Relaxed structures: Fm-3m Pt(100) on F-43m ZnSe(100)

4 cells of Pt(100) on 2 of ZnSe(100), with [01-1] along [001]; the film is strained by +1.4% and +1.4% in the plane and −2.3% along its normal. The learned potential PET-MAD placed the film on the substrate, for up to three pairs of terminations. DFT then relaxed up to 6 Å on each side of the interface, with the rest of the substrate held and the rest of the film rigid, and the same atoms of each slab alone.

The interface (Pt24Se14Zn14), relaxed in r2SCAN+rVV10:
52
Lattice="3.9914 3.9914 0 -3.9914 3.9914 0 0 0 44.8" pbc="T T F"
Se -0.01 1.993 7.195
Zn -0.003 0.492 8.921
Zn 0 3.499 8.918
Se -1.997 3.993 10.238
Se 1.991 3.994 10.241
Zn -1.974 5.989 11.668
Zn 1.976 5.99 11.67
Se 0 1.996 13.075
Se 0 5.987 13.075
Zn 0 0 14.486
Zn 0 3.991 14.486
Se -1.996 3.991 15.897
Se 1.996 3.991 15.897
Zn -1.996 1.996 17.308
Zn 1.996 1.996 17.308
Se 0 1.996 18.72
Se 0 5.987 18.72
Zn 0 0 20.131
Zn 0 3.991 20.131
Se -1.995 3.951 21.502
Se 1.996 4.007 21.563
Zn -1.993 5.924 22.873
Zn -1.993 2.033 22.999
Se 0.071 2.02 24.357
Se -0.065 6.012 24.357
Zn 0.56 4.099 25.802
Zn 3.437 4.097 25.802
Se -1.992 3.221 26.673
Pt 2 4.977 27.757
Pt 0.026 3.062 28.07
Pt -1.991 5.166 28.113
Pt -0.018 7.054 28.07
Pt 2 3.136 29.934
Pt -0.02 1.107 30.038
Pt 0.029 5.099 30.038
Pt -1.991 3.065 30.05
Pt 0.012 3.103 31.948
Pt -0.003 7.095 31.948
Pt -1.991 5.112 31.952
Pt 2 5.088 31.958
Pt 0.005 1.109 33.858
Pt -1.991 3.104 33.858
Pt 2.001 3.104 33.858
Pt 0.005 5.1 33.858
Pt 0.006 3.104 35.773
Pt -1.99 5.099 35.773
Pt 2.002 5.099 35.773
Pt 0.006 7.095 35.773
Pt 0.006 1.109 37.64
Pt -1.99 3.105 37.64
Pt 2.002 3.105 37.64
Pt 0.006 5.1 37.64

The strained slab of Fm-3m Pt(100) alone (Pt24), relaxed in r2SCAN+rVV10:
24
Lattice="3.9914 3.9914 0 -3.9914 3.9914 0 0 0 23.04" pbc="T T F"
Pt 0.009 3.097 6.785
Pt -1.986 5.093 6.785
Pt 2.005 5.092 6.785
Pt 0.009 7.088 6.785
Pt 0.009 1.101 8.659
Pt -1.987 3.097 8.66
Pt 2.005 3.097 8.66
Pt 0.009 5.093 8.66
Pt 0.008 3.096 10.564
Pt -1.988 5.092 10.563
Pt 2.004 5.092 10.564
Pt 0.008 7.088 10.564
Pt 0.008 1.101 12.476
Pt -1.988 3.097 12.476
Pt 2.004 3.097 12.476
Pt 0.008 5.092 12.476
Pt 0.009 3.096 14.39
Pt -1.987 5.092 14.39
Pt 2.005 5.092 14.39
Pt 0.009 7.088 14.39
Pt 0.009 1.101 16.258
Pt -1.986 3.097 16.258
Pt 2.005 3.097 16.258
Pt 0.009 5.093 16.258

The interface (Pt24Se14Zn14), relaxed in r2SCAN+rVV10:
52
Lattice="3.9914 3.9914 0 -3.9914 3.9914 0 0 0 43.2" pbc="T T F"
Zn 1.99 2.002 7.019
Se -0.246 1.996 7.142
Se 0.238 5.988 7.138
Zn -0.005 3.993 8.605
Zn 3.988 3.991 8.605
Se -2 4.002 10.034
Se 1.991 3.98 10.033
Zn -1.996 1.996 11.445
Zn 1.996 1.996 11.445
Se 0 1.996 12.857
Se 0 5.987 12.857
Zn 0 0 14.268
Zn 0 3.991 14.268
Se -1.996 3.991 15.679
Se 1.996 3.991 15.679
Zn -1.996 1.996 17.09
Zn 1.996 1.996 17.09
Se 0 1.996 18.501
Se 0 5.987 18.501
Zn -3.988 3.991 19.916
Zn 0.005 3.991 19.899
Se -1.977 3.991 21.315
Se 1.987 3.991 21.317
Zn -1.987 1.997 22.743
Zn -1.986 5.986 22.743
Se 0.01 1.746 24.099
Se 0.009 6.244 24.099
Zn 0.021 3.995 25.03
Pt 0.023 1.906 26.564
Pt 0.023 6.083 26.564
Pt -1.969 3.995 26.718
Pt 2.013 3.995 26.716
Pt -1.974 1.999 28.582
Pt -3.969 3.995 28.612
Pt 0.022 3.995 28.571
Pt -1.974 5.991 28.582
Pt 0.023 1.996 30.522
Pt -1.958 3.995 30.488
Pt 2.004 3.995 30.488
Pt 0.022 5.994 30.522
Pt -1.973 1.999 32.41
Pt -3.968 3.995 32.41
Pt 0.023 3.995 32.41
Pt -1.973 5.991 32.41
Pt 0.025 1.999 34.325
Pt -1.971 3.995 34.325
Pt 2.02 3.995 34.325
Pt 0.025 5.99 34.325
Pt -1.971 2 36.193
Pt -3.967 3.996 36.193
Pt 0.025 3.996 36.193
Pt -1.971 5.991 36.193
